Relaxed point defects in CsTiAlO4 (Pna21)

Each is one defect in a periodic cell, named by the atoms that it adds and removes. Nearby atoms may have rearranged, and its site needn't be the most stable one. Unless it was free, the lattice is the bulk crystal's, which may come from another functional.

One Al vacancy (Al7Cs8O32Ti8, charge -3), loosely relaxed in r2SCAN:
55
Lattice="9.0705 0 5.712 -9.0705 0 5.712 0 -9.9063 5.712" pbc="T T T"
O -2.412 -0.354 2.635
O 2.329 -0.638 2.654
Ti 2.69 -4.179 4.184
Cs -0.061 -7.185 4.318
Al -2.726 -4.071 4.296
Al 1.771 -0.889 4.29
Ti -1.78 -0.772 4.297
O 0.011 -0.801 4.282
O 2.216 -2.493 4.79
O -2.311 -2.433 4.796
O 1.87 -5.34 5.15
O -2.175 -5.194 5.548
Cs 0.058 -3.079 6.856
O -4.625 -5.798 7.035
Al -1.815 -9.132 7.139
Ti -2.851 -5.802 7.127
Cs 4.369 -2.502 7.087
Cs -4.486 -2.194 7.127
Ti 1.743 -9.23 7.18
O -0.084 -9.132 7.184
O 4.903 -5.596 7.263
O -2.294 -7.485 7.477
O 2.42 -7.747 7.713
O -6.877 -4.51 8.135
O -2.391 -0.236 8.329
O -2.228 -4.671 8.421
O 2.365 -0.422 8.406
O 7.201 -4.502 8.545
O 1.97 -4.206 8.537
Cs 0.156 -6.691 9.441
Cs 4.464 -7.546 9.684
O 4.613 -4.105 9.914
Ti -1.788 -0.826 9.946
O -4.542 -4.346 10.026
Al -2.812 -4.171 10.01
Ti 2.773 -4.042 10.043
O 0.007 -0.909 9.961
Al 1.774 -0.85 10.014
O -2.463 -2.469 10.268
Cs -4.838 -7.404 10.703
O 2.355 -2.352 10.69
O -6.789 -9.523 11.142
O 2.401 -9.637 11.18
O 6.704 -9.591 11.247
O 2.144 -5.396 11.165
O -1.945 -5.079 11.226
O -2.373 -9.486 11.264
Cs 0.044 -2.745 12.748
O 0.021 -9.299 12.812
Al -1.705 -9.058 12.831
Ti 1.794 -9.145 12.837
Al 2.691 -5.796 12.773
Ti -2.479 -5.66 12.919
O -2.01 -7.42 13.295
O 2.193 -7.413 13.259

One Al vacancy (Al7Cs8O32Ti8, charge -2, atomic moments summing to 0.9 μB), loosely relaxed in r2SCAN:
55
Lattice="9.0705 0 5.712 -9.0705 0 5.712 0 -9.9063 5.712" pbc="T T T"
O 2.162 -0.756 2.676
O -2.326 -0.329 2.675
Al -2.733 -4.246 4.225
Cs -0.039 -7.165 4.286
Ti 2.766 -4.225 4.34
Al 1.71 -0.985 4.345
Ti -1.832 -0.909 4.326
O -0.05 -1.069 4.435
O -2.544 -2.554 4.628
O 2.369 -2.502 4.896
O 1.845 -5.349 5.247
O -2.108 -5.227 5.549
Cs 0.068 -3.181 6.843
O -4.569 -5.583 6.962
O 4.792 -4.946 6.961
Ti -2.819 -5.762 7.146
Cs -4.498 -2.109 7.13
Cs 4.431 -1.97 7.117
Ti 1.762 -9.254 7.241
Al -1.75 -9.066 7.213
O -0.034 -8.877 7.31
O -2.427 -7.484 7.514
O 2.693 -7.901 7.75
O -6.781 -4.493 8.279
O 2.204 -0.243 8.361
O -2.351 -0.113 8.432
O 7.293 -4.702 8.517
O -2.191 -4.641 8.453
O 1.851 -4.438 8.539
Cs 0.228 -6.725 9.523
O 4.665 -4.581 9.566
Cs 4.516 -7.782 9.932
Ti 2.853 -4.136 9.881
Al -2.772 -4.159 10.037
O 0.035 -1.12 9.973
Al 1.791 -0.88 9.951
Ti -1.747 -0.849 9.986
O -4.461 -4.562 10.196
O -2.573 -2.436 10.269
O 2.668 -2.342 10.33
Cs -4.857 -7.552 10.717
O -6.86 -9.637 11.195
O 2.243 -9.606 11.157
O 2.133 -5.181 11.24
O -2.454 -9.686 11.331
O 6.843 -9.62 11.324
O -1.829 -5.023 11.267
Cs 0.19 -2.866 12.683
Al -1.855 -8.98 12.817
Ti 1.672 -8.978 12.781
O -0.118 -8.842 12.806
Al 2.761 -5.666 12.79
Ti -2.563 -5.564 12.834
O -2.529 -7.377 13.062
O 2.319 -7.324 13.155

One interstitial O atom (Al8Cs8O33Ti8, charge -2), relaxed in r2SCAN:
57
Lattice="9.0705 0 5.712 -9.0705 0 5.712 0 -9.9063 5.712" pbc="T T T"
O -2.344 -0.157 2.713
O 2.524 -0.056 2.849
Cs 0.041 -6.938 4.294
Al -2.829 -4.054 4.313
Ti -1.702 -0.741 4.312
Al 1.823 -0.726 4.302
O 0.079 -0.576 4.278
Ti 2.764 -4.123 4.357
O 2.175 -2.411 4.548
O -2.18 -2.454 4.663
O -2.206 -5.172 5.538
O 2.093 -5.226 5.612
O -6.642 -0.363 5.678
O 2.494 -7.554 6.734
Ti 1.853 -9.172 7.036
O 4.643 -6.011 7.009
Cs -4.536 -2.122 7.036
Cs 4.633 -1.901 7.001
O 0.045 -9.111 7.101
Cs 0.21 -2.944 7.065
Al -1.688 -8.997 7.189
O -4.583 -5.828 7.196
Ti -2.796 -5.721 7.174
Al 2.856 -5.738 7.21
O -2.116 -7.35 7.59
O 2.918 -3.969 7.775
O -2.214 -4.506 8.41
O -2.485 -0.029 8.436
O -6.912 -4.755 8.475
O 6.838 -4.595 8.466
O 2.465 -0.193 8.568
O 2.315 -6.018 8.907
Ti 2.757 -4.279 9.631
Cs 4.464 -7.779 9.857
O 1.705 -2.725 9.884
Al 1.689 -1.001 9.933
Cs -4.691 -7.859 10.011
Al -2.762 -4.005 9.999
Ti -1.778 -0.635 10.007
O -0.004 -0.512 9.951
Cs 0.014 -7.027 10.139
O -4.499 -4.094 10.054
O 4.515 -3.975 10.127
O -2.283 -2.349 10.311
O -2.058 -5.013 11.248
O -2.403 -9.563 11.325
O 2.505 -9.717 11.355
O 6.685 -9.468 11.356
O 2.138 -5.013 11.373
Cs 0.169 -3.027 12.553
O 0.006 -9.373 12.822
Ti -2.69 -5.725 12.818
Al 2.727 -5.718 12.819
Ti 1.776 -9.115 12.908
Al -1.71 -9.043 12.851
O 2.152 -7.363 13.139
O -1.869 -7.327 13.11

One interstitial O atom (Al8Cs8O33Ti8, charge -1, atomic moments summing to 0.9 μB), loosely relaxed in r2SCAN:
57
Lattice="9.0705 0 5.712 -9.0705 0 5.712 0 -9.9063 5.712" pbc="T T T"
O -2.363 -0.173 2.718
O 2.518 -0.05 2.863
Cs 0.025 -6.957 4.295
Ti 2.784 -4.094 4.285
Al -2.813 -4.045 4.327
Ti -1.706 -0.738 4.318
Al 1.817 -0.72 4.319
O 0.075 -0.57 4.278
O 2.188 -2.402 4.568
O -2.172 -2.452 4.687
O -2.205 -5.182 5.532
O 2.138 -5.228 5.53
O -6.622 -0.343 5.692
O 2.476 -7.566 6.758
O 4.643 -6.013 6.984
Cs 4.639 -1.914 7.01
O 0.031 -9.153 7.108
Ti 1.833 -9.197 7.053
Al 2.871 -5.81 7.064
Cs 0.135 -2.946 7.056
Cs -4.471 -2.05 7.094
Al -1.706 -9.017 7.19
O -4.566 -5.847 7.181
Ti -2.777 -5.735 7.173
O -2.093 -7.359 7.592
O 2.849 -4.074 7.82
O -6.9 -4.685 8.393
O -2.198 -4.52 8.408
O -2.481 -0.018 8.445
O 6.795 -4.571 8.457
O 2.473 -0.224 8.565
O 2.192 -5.814 8.762
Cs 4.474 -7.808 9.843
Ti 2.757 -4.238 9.795
Cs -4.674 -7.913 9.981
O -4.487 -4.072 10.035
Al -2.745 -4.007 9.992
O 1.778 -2.701 9.957
Al 1.699 -0.968 9.955
Ti -1.781 -0.636 10.014
O 0.001 -0.528 9.964
Cs -0.04 -7.051 10.106
O 4.515 -3.941 10.145
O -2.272 -2.353 10.31
O -2.048 -5.018 11.246
O -2.393 -9.547 11.328
O 2.167 -5.13 11.336
O 2.506 -9.701 11.359
O 6.668 -9.471 11.354
Cs 0.106 -2.976 12.608
O 0.013 -9.374 12.83
Al 2.754 -5.755 12.84
Ti -2.682 -5.723 12.813
Ti 1.782 -9.12 12.921
Al -1.702 -9.036 12.859
O -1.862 -7.317 13.115
O 2.146 -7.368 13.186

One interstitial Cs atom (Al8Cs9O32Ti8, charge +1), loosely relaxed in r2SCAN:
57
Lattice="9.0705 0 5.712 -9.0705 0 5.712 0 -9.9063 5.712" pbc="T T T"
O -2.483 -0.122 2.649
O 2.209 -0.602 2.722
Cs -0.032 -7.029 4.252
Al -2.773 -4.203 4.323
O -0.194 -0.978 4.281
Al 1.517 -0.969 4.304
Ti -1.957 -0.805 4.253
O -2.665 -2.464 4.422
Cs 4.545 -1.056 4.392
Ti 2.781 -4.221 4.467
O 2.076 -2.572 4.797
O 2.196 -5.417 5.707
O -2.043 -4.99 5.696
Cs -4.507 -2.169 6.768
Al -1.726 -9.056 7.105
Ti 1.801 -9.221 7.192
O 0.019 -9.116 7.154
Ti -2.748 -5.691 7.228
O -4.545 -5.63 7.176
Cs 0.016 -2.966 7.165
Al 2.781 -5.934 7.275
O 4.516 -5.757 7.276
O -2.228 -7.409 7.392
Cs 4.572 -2.397 7.64
O 2.42 -7.592 7.697
O -2.176 -0.555 8.392
O 2.521 -0.231 8.403
O 2.083 -4.885 8.507
O 6.983 -4.811 8.547
O -6.893 -4.81 8.58
O -2.131 -4.703 8.617
Cs -4.543 -7.825 9.884
Cs -0.002 -7.034 9.924
O 4.564 -4.504 10.036
Ti 2.789 -4.231 10.049
Ti -1.481 -0.937 10.043
O 0.277 -0.897 10.007
Al 2.004 -0.814 9.97
Cs 4.529 -7.453 10.169
Al -2.714 -4.187 10.183
O -4.478 -4.02 10.189
O 2.595 -2.441 10.187
O -2.04 -2.603 10.557
O 2.184 -9.692 11.142
O 6.896 -9.604 11.21
O -6.532 -9.708 11.299
O -2.48 -9.673 11.372
O -2.169 -5.376 11.353
O 2.068 -5.104 11.468
Ti 1.749 -9.098 12.819
Al -1.778 -9.212 12.921
O -0.034 -9.107 12.893
Al 2.78 -5.742 12.94
Cs 0.061 -3.013 12.893
Ti -2.777 -5.925 12.977
O 2.359 -7.423 13.098
O -2.364 -7.639 13.413

One interstitial Al atom (Al9Cs8O32Ti8, charge +3), loosely relaxed in r2SCAN:
57
Lattice="9.0705 0 5.712 -9.0705 0 5.712 0 -9.9063 5.712" pbc="T T T"
O -2.43 -0.255 2.71
O 2.391 -0.288 2.752
Cs 0.035 -7.169 4.27
Ti 2.764 -4.145 4.252
Ti -1.76 -0.754 4.319
Al 1.766 -0.814 4.304
O 0.022 -0.7 4.273
Al -2.719 -4.053 4.419
O 2.216 -2.472 4.628
O -2.224 -2.471 4.769
O -2.125 -5.326 5.388
O 2.071 -5.287 5.532
Cs 4.575 -1.661 6.673
O -4.597 -5.724 6.936
Al 2.682 -5.878 7.004
Ti -2.806 -5.801 7.049
Cs 0.02 -2.819 7.028
O -0.053 -9.208 7.138
O 4.521 -5.861 7.095
Al -1.798 -9.108 7.158
Ti 1.724 -9.085 7.193
Cs -4.484 -1.936 7.174
O -2.278 -7.463 7.498
O 2.142 -7.349 7.656
O -6.899 -4.654 8.332
O -2.224 -4.614 8.295
O 2.723 -4.54 8.284
O 6.302 -4.457 8.321
Al 4.513 -4.614 8.357
O -2.452 -0.072 8.435
O 2.463 -0.309 8.489
Cs -4.554 -7.964 9.715
Cs -0.078 -7.217 9.944
Al -2.779 -4.097 9.863
Cs 4.514 -8.008 9.957
O 4.52 -4.105 10.049
Ti -1.758 -0.76 9.98
O 0.024 -0.653 9.973
Al 1.757 -0.714 10.035
O -4.511 -4.212 10.072
Ti 2.622 -4.036 10.171
O -2.28 -2.476 10.235
O 2.108 -2.405 10.504
O -2.073 -5.206 11.094
O 2.457 -9.712 11.279
O 6.626 -9.658 11.336
O -6.674 -9.578 11.288
O -2.386 -9.51 11.297
O 2.015 -5.231 11.295
Ti -2.644 -5.813 12.631
O 0.014 -9.277 12.834
Al -1.706 -9.088 12.848
Al 2.739 -5.791 12.847
Ti 1.789 -9.137 12.876
Cs 0.025 -2.693 12.886
O -1.968 -7.339 13.115
O 2.257 -7.418 13.198

One interstitial Al atom (Al9Cs8O32Ti8, charge +2, atomic moments summing to 0.8 μB), loosely relaxed in r2SCAN:
57
Lattice="9.0705 0 5.712 -9.0705 0 5.712 0 -9.9063 5.712" pbc="T T T"
O 2.41 -0.272 2.748
O -2.427 -0.249 2.707
Cs 0.036 -7.152 4.255
Ti 2.776 -4.147 4.253
Ti -1.75 -0.763 4.315
Al 1.775 -0.809 4.292
O 0.032 -0.695 4.257
Al -2.75 -4.051 4.396
O 2.218 -2.468 4.619
O -2.203 -2.479 4.763
O -2.149 -5.316 5.39
O 2.09 -5.291 5.529
Cs 4.576 -1.641 6.655
Al 2.709 -5.857 7.02
O -4.613 -5.783 6.966
Ti -2.819 -5.796 7.048
O -0.05 -9.204 7.137
O 4.526 -5.849 7.102
Cs 0.04 -2.839 7.05
Cs -4.501 -1.966 7.135
Al -1.793 -9.097 7.161
Ti 1.727 -9.073 7.187
O -2.257 -7.45 7.509
O 2.139 -7.34 7.641
O -6.901 -4.685 8.35
O -2.247 -4.578 8.269
Al 4.51 -4.58 8.348
O 2.714 -4.515 8.268
O 6.308 -4.423 8.312
O -2.465 -0.103 8.425
O 2.465 -0.33 8.494
Cs -4.543 -7.932 9.748
Cs 4.517 -7.975 9.919
Al -2.758 -4.091 9.868
Cs -0.061 -7.203 9.961
O -4.5 -4.181 10.049
O 4.51 -4.092 10.048
Ti -1.757 -0.744 9.978
Al 1.755 -0.718 10.05
O 0.019 -0.598 9.964
Ti 2.565 -4.044 10.206
O -2.262 -2.462 10.239
O 2.068 -2.375 10.562
O -2.035 -5.191 11.058
O 2.459 -9.708 11.276
O 6.625 -9.634 11.336
O -6.674 -9.541 11.276
O -2.386 -9.536 11.301
O 1.973 -5.313 11.315
Ti -2.598 -5.83 12.624
O 0.012 -9.349 12.824
Al 2.713 -5.823 12.844
Ti 1.782 -9.163 12.886
Al -1.706 -9.099 12.853
Cs -0.006 -2.752 12.863
O -1.935 -7.38 13.162
O 2.228 -7.447 13.243

One interstitial Ti atom (Al8Cs8O32Ti9, charge +4), loosely relaxed in r2SCAN:
57
Lattice="9.0705 0 5.712 -9.0705 0 5.712 0 -9.9063 5.712" pbc="T T T"
O -2.218 -0.251 2.676
O 2.318 -0.487 2.833
Cs -0.14 -7.014 4.263
Al -2.782 -4.131 4.3
Ti -1.758 -0.844 4.32
Ti 2.776 -4.051 4.377
Al 1.698 -0.752 4.443
O 0.034 -1.171 4.466
O -2.571 -2.432 4.643
O 2.243 -5.42 5.386
O -2.131 -5.093 5.596
O 2.264 -2.365 5.677
Al 2.818 -5.887 6.969
Cs 5.261 -2.11 7.042
O 0.089 -9.223 7.074
Al -1.663 -9.094 7.106
O -4.622 -5.816 7.08
Ti -2.833 -5.817 7.121
Cs -0.736 -2.844 7.054
Cs -4.564 -2.062 7.064
Ti 1.843 -9.208 7.174
O 4.512 -5.731 7.168
O -2.166 -7.466 7.433
O 2.275 -7.443 7.516
Ti 2.254 -2.463 7.515
O 2.29 -4.327 7.928
O 2.264 -0.66 8.101
O -2.393 -0.282 8.35
O 6.909 -4.563 8.444
O -6.794 -4.44 8.408
O -2.289 -4.726 8.473
O 2.349 -2.509 9.651
O 0.102 -0.761 9.844
Cs 4.637 -7.908 9.896
Cs -4.426 -7.785 9.915
Cs -0.21 -7.06 9.912
Ti 2.81 -4.289 9.891
Ti -1.703 -0.804 9.949
Al 1.803 -0.83 9.931
O 4.524 -4.367 9.964
Al -2.78 -4.126 10.026
O -4.549 -3.937 10.135
O -2.17 -2.514 10.297
O -6.575 -9.857 11.248
O 2.276 -9.366 11.163
O 6.746 -9.681 11.304
O -2.34 -9.554 11.259
O -2.184 -5.186 11.274
O 2.089 -5.105 11.304
Cs 0.033 -2.887 12.736
O -0.054 -9.127 12.807
Ti 1.674 -8.932 12.792
Al -1.814 -9.057 12.852
Ti -2.759 -5.752 12.897
Al 2.725 -5.67 12.894
O -2.226 -7.428 13.272
O 2.12 -7.275 13.319

One interstitial Ti atom (Al8Cs8O32Ti9, charge +3, atomic moments summing to 0.8 μB), loosely relaxed in r2SCAN:
57
Lattice="9.0705 0 5.712 -9.0705 0 5.712 0 -9.9063 5.712" pbc="T T T"
O -2.258 -0.143 2.71
O 2.303 -0.514 2.847
Cs -0.123 -6.973 4.278
Al -2.821 -4.114 4.272
Ti -1.79 -0.811 4.315
Ti 2.811 -4.029 4.419
O -0.006 -1.12 4.422
O -2.634 -2.402 4.546
Al 1.703 -0.841 4.481
O 2.284 -5.416 5.415
O 2.268 -2.364 5.542
O -2.162 -5.046 5.584
Al 2.815 -5.879 7.019
Cs -0.842 -2.813 7.021
Cs 5.376 -2.14 7.009
O 0.086 -9.232 7.074
Al -1.663 -9.096 7.083
O -4.645 -5.806 7.076
Ti -2.852 -5.809 7.09
Cs -4.586 -2.073 7.062
Ti 1.846 -9.227 7.196
O 4.527 -5.782 7.167
O -2.162 -7.456 7.311
O 2.288 -7.465 7.531
Ti 2.277 -2.456 7.536
O 2.249 -4.401 7.994
O 2.323 -0.573 8.134
O 6.918 -4.581 8.444
O -6.785 -4.417 8.439
O -2.406 -0.286 8.368
O -2.278 -4.804 8.483
O 2.337 -2.486 9.658
Cs 4.622 -7.947 9.913
Cs -4.442 -7.774 9.905
Cs -0.193 -7.093 9.875
Ti 2.775 -4.269 9.89
Ti -1.668 -0.823 9.943
Al 1.832 -0.788 9.906
O 0.124 -0.665 9.878
O 4.497 -4.398 9.956
Al -2.744 -4.158 10.022
O -4.5 -3.937 10.135
O -2.056 -2.566 10.226
O 2.234 -9.379 11.152
O -6.555 -9.874 11.278
O 6.742 -9.744 11.311
O -2.375 -9.556 11.297
O -2.163 -5.217 11.281
O 2.053 -5.062 11.332
O -0.06 -9.139 12.823
Ti 1.677 -8.941 12.797
Cs 0.066 -2.87 12.768
Al -1.811 -9.064 12.874
Ti -2.752 -5.774 12.904
Al 2.7 -5.648 12.909
O -2.213 -7.439 13.32
O 2.1 -7.259 13.31

O in place of one Cs atom (Al8Cs7O33Ti8, charge -1), loosely relaxed in r2SCAN:
56
Lattice="9.0705 0 5.712 -9.0705 0 5.712 0 -9.9063 5.712" pbc="T T T"
O 2.264 -0.722 2.662
O -2.465 -0.23 2.707
Cs -0.079 -7.024 4.229
Al -2.745 -4.129 4.336
Ti 2.783 -4.131 4.277
Al 1.735 -0.9 4.324
Ti -1.788 -0.785 4.309
O -0.006 -0.73 4.316
O -2.276 -2.482 4.696
O 2.125 -2.535 4.803
O 2.184 -5.303 5.524
O -2.078 -5.136 5.612
Cs 4.557 -1.891 6.899
Cs -4.451 -2.058 7.046
O 4.506 -5.861 7.085
Al 2.788 -5.705 7.112
Cs -0.017 -2.873 7.097
O -0.021 -9.301 7.221
Al -1.761 -9.106 7.177
O 1.881 -7.235 7.243
Ti -2.761 -5.771 7.175
O -4.549 -5.692 7.199
Ti 1.761 -9.244 7.284
O -2.174 -7.449 7.542
O 2.194 -4.63 8.345
O -6.913 -4.663 8.368
O -2.309 -0.303 8.363
O 2.455 -7.912 8.49
O -2.129 -4.683 8.504
O 6.927 -4.671 8.498
O 2.474 -0.201 8.504
Cs -4.572 -7.84 9.886
Cs -0.005 -6.98 9.961
O -4.489 -4.054 10.022
Al -2.74 -4.108 10.043
Ti 2.807 -4.118 9.994
O 4.586 -4.131 10.04
Ti -1.7 -0.779 10.01
Al 1.837 -0.762 10.04
O 0.094 -0.679 10.015
O 2.269 -2.424 10.346
O -2.181 -2.489 10.379
O 2.422 -9.762 11.266
O -2.426 -9.572 11.316
O 6.73 -9.618 11.326
O -2.152 -5.162 11.315
O 2.119 -5.169 11.311
O -6.602 -9.677 11.357
O 0.019 -9.216 12.818
Ti 1.802 -9.096 12.836
Al 2.775 -5.748 12.829
Cs 0.033 -2.922 12.752
Al -1.727 -9.098 12.855
Ti -2.77 -5.792 12.909
O -2.078 -7.428 13.197
O 2.249 -7.371 13.187

O in place of one Cs atom (Al8Cs7O33Ti8, charge -3), loosely relaxed in r2SCAN:
56
Lattice="9.0705 0 5.712 -9.0705 0 5.712 0 -9.9063 5.712" pbc="T T T"
O 2.149 -1.026 2.339
O -2.381 -0.195 2.676
Al 1.835 -0.525 4.052
Al -2.786 -4.084 4.325
Ti 2.785 -3.929 4.343
Ti -1.72 -0.753 4.291
O 0.037 -0.694 4.319
Cs 0.126 -7.036 4.439
O 2.249 -2.269 4.642
O -2.256 -2.455 4.667
O -2.134 -5.119 5.589
O -6.493 -0.038 5.616
O 2.131 -4.863 5.761
O 2.331 -7.464 6.659
Cs 4.551 -1.851 6.881
O -0.026 -9.134 6.985
Cs 0.199 -2.787 7.024
Cs -4.527 -2.009 6.99
Al -1.743 -9.049 7.126
Al 2.765 -5.86 7.074
O 4.514 -5.696 7.1
Ti -2.769 -5.716 7.19
Ti 1.783 -9.194 7.281
O -4.551 -5.615 7.261
O -2.207 -7.403 7.525
O -2.332 -0.265 8.348
O 2.114 -5.109 8.528
O -6.952 -4.718 8.53
O -2.102 -4.609 8.489
O 6.903 -4.603 8.486
O 2.459 -0.316 8.495
O 1.948 -8.73 9.058
Cs -0.026 -7.012 9.995
Ti 2.741 -4.27 10.012
Al -2.73 -4.054 10.031
O 4.536 -4.083 10.039
O -4.469 -3.978 10.027
Al 1.812 -0.868 10.037
Ti -1.715 -0.729 10
O 0.068 -0.617 9.97
Cs -4.715 -7.938 10.091
O 2.015 -2.618 10.086
O -2.155 -2.446 10.392
O 6.655 -9.586 11.308
O -2.386 -9.545 11.302
O -2.148 -5.123 11.294
O 2.48 -9.824 11.392
O 2.119 -5.175 11.463
O 0.021 -9.151 12.824
Cs 0.105 -2.839 12.799
Al -1.719 -9.059 12.852
Ti 1.827 -9.123 12.882
Ti -2.779 -5.732 12.896
Al 2.773 -5.754 12.981
O -2.137 -7.398 13.176
O 2.339 -7.408 13.31

O in place of one Cs atom (Al8Cs7O33Ti8, charge -2, atomic moments summing to 0.8 μB), loosely relaxed in r2SCAN:
56
Lattice="9.0705 0 5.712 -9.0705 0 5.712 0 -9.9063 5.712" pbc="T T T"
O 2.247 -0.851 2.446
O -2.356 -0.189 2.672
Al 1.828 -0.575 4.199
Cs 0.014 -6.94 4.33
Al -2.792 -4.075 4.32
Ti 2.799 -3.948 4.348
Ti -1.726 -0.742 4.294
O 0.043 -0.662 4.323
O -2.264 -2.44 4.657
O 2.262 -2.279 4.658
O -2.141 -5.091 5.6
O -6.547 -0.103 5.618
O 2.118 -4.884 5.745
O 2.292 -7.452 6.641
Cs 4.566 -1.841 6.896
O -0.018 -9.134 6.97
Cs -4.442 -2.056 7.004
Ti 1.775 -9.151 7.112
Al -1.753 -9.037 7.114
Al 2.777 -5.844 7.061
O 4.519 -5.729 7.068
Cs 0.156 -2.84 7.05
Ti -2.769 -5.712 7.195
O -4.552 -5.622 7.276
O -2.179 -7.393 7.529
O -2.352 -0.28 8.339
O 2.117 -5.158 8.533
O -6.943 -4.67 8.512
O -2.103 -4.604 8.489
O 6.904 -4.603 8.487
O 2.467 -0.297 8.519
O 2.099 -8.85 8.995
Cs -4.665 -7.917 10.026
Cs -0.006 -7.025 10.008
Ti 2.74 -4.292 10.006
Al -2.719 -4.068 10.042
O 4.528 -4.073 10.035
O -4.464 -4.008 10.042
Al 1.771 -0.914 9.998
Ti -1.738 -0.735 9.993
O 0.048 -0.617 9.97
O 1.979 -2.651 10.067
O -2.173 -2.448 10.397
O 6.653 -9.581 11.303
O -2.393 -9.536 11.299
O -2.117 -5.136 11.297
O 2.47 -9.774 11.438
O 2.121 -5.192 11.459
O 0.008 -9.15 12.844
Cs 0.076 -2.863 12.793
Al -1.735 -9.061 12.859
Ti 1.804 -9.091 12.935
Ti -2.766 -5.736 12.894
Al 2.774 -5.744 12.987
O -2.135 -7.399 13.193
O 2.307 -7.381 13.361

O in place of one Al atom (Al7Cs8O33Ti8, charge +1, atomic moments summing to 1.7 μB), loosely relaxed in r2SCAN:
56
Lattice="9.0705 0 5.712 -9.0705 0 5.712 0 -9.9063 5.712" pbc="T T T"
O -2.167 -0.273 2.621
O 2.198 -0.588 2.736
Ti 2.777 -4.131 4.273
Ti -1.787 -0.853 4.299
Al -2.704 -4.204 4.355
Al 1.724 -0.916 4.404
O -0.015 -1.022 4.481
O -2.505 -2.498 4.574
O 2.4 -2.451 4.889
O 1.882 -5.364 5.272
O -6.732 -0.026 5.546
O -2.004 -5.117 5.669
Cs 0.069 -3.095 6.985
Cs -4.473 -2.036 7.03
Al -1.657 -9.013 7.132
O -4.555 -5.5 7.071
Cs 4.532 -1.743 7.058
Ti 1.808 -9.289 7.16
O 0.087 -8.751 7.175
Ti -2.784 -5.724 7.209
Ti 6.169 -5.688 7.213
O 3.086 -5.648 7.232
O 4.329 -4.993 7.253
O -2.414 -7.476 7.469
O 2.984 -7.993 7.749
O 2.242 -5.092 8.214
O -6.902 -4.45 8.295
O -2.343 -0.22 8.366
O 2.249 -0.021 8.415
O 7.004 -4.799 8.535
O -2.092 -4.735 8.58
Ti 2.929 -4.23 9.841
O 2.572 -2.481 9.776
Al 1.783 -0.906 9.848
Cs 8.915 -7.112 9.899
Cs -0.082 -6.994 9.913
O 0.056 -1.149 9.911
Ti -1.725 -0.882 9.947
Cs -4.727 -7.826 9.96
O 4.647 -4.545 9.991
O -4.531 -4.471 10.073
Al -2.817 -4.161 10.065
Cs 4.632 -7.887 10.222
O -2.512 -2.467 10.345
O 2.259 -9.547 11.2
O 2.108 -5.017 11.232
O -2.447 -9.596 11.254
O 6.937 -9.59 11.257
O -2.152 -5.121 11.403
Cs -0.081 -2.905 12.743
Al -1.897 -9.005 12.807
Ti 1.632 -8.874 12.785
O -0.167 -8.741 12.793
Al 2.77 -5.564 12.786
O -2.68 -7.439 13.13
O 2.294 -7.214 13.069

O in place of one Al atom (Al7Cs8O33Ti8, charge -1), loosely relaxed in r2SCAN:
56
Lattice="9.0705 0 5.712 -9.0705 0 5.712 0 -9.9063 5.712" pbc="T T T"
O 2.197 -0.827 2.538
O -2.487 -0.185 2.665
Al -2.86 -4.079 4.212
Al 1.714 -1.019 4.198
O -0.047 -0.949 4.224
Ti -1.834 -0.771 4.258
Cs -0.01 -7.085 4.411
Ti 2.778 -4.296 4.509
O -2.537 -2.407 4.642
O 2.154 -2.645 4.712
O -2.258 -5.126 5.492
O 2.019 -5.214 6.044
O 5.053 -6.312 6.931
Cs -0.185 -2.81 6.969
Cs 4.602 -2.076 7.024
O -0.12 -9.125 7.134
Al -1.842 -9.023 7.136
O -4.68 -5.65 7.108
Ti -2.891 -5.697 7.106
Cs -4.438 -2.002 7.088
Ti 1.703 -9.249 7.218
O 2.794 -4.964 7.242
O -2.31 -7.369 7.48
O 2.257 -7.86 8.049
O 1.872 -4.492 8.303
O -2.3 -4.517 8.361
O 6.911 -4.524 8.409
O 2.504 -0.267 8.395
O -2.355 -0.05 8.356
O -6.948 -5.053 8.702
Cs 4.536 -7.664 9.646
Cs 0.037 -7.007 9.803
O 4.446 -4.238 9.841
O 0.048 -0.713 9.932
Al -2.755 -4.067 9.996
Ti 2.695 -4.048 9.997
Ti -1.756 -0.695 9.953
Al 1.813 -0.69 9.956
Cs -4.594 -7.745 10.085
O -4.509 -4.244 10.178
O -2.395 -2.367 10.236
O 2.312 -2.338 10.348
O 2.475 -9.868 11.092
O -1.887 -5.028 11.148
O -6.702 -9.49 11.184
O -2.321 -9.492 11.274
O 6.657 -9.517 11.26
O 2.042 -4.991 11.419
O 0.103 -9.587 12.686
Ti 1.845 -9.228 12.686
Cs 0.012 -2.862 12.73
Al -1.551 -9.034 12.794
Ti -2.402 -5.798 12.768
O 2.161 -7.455 12.873
Al 2.654 -5.791 12.878
O -1.445 -7.34 13.142
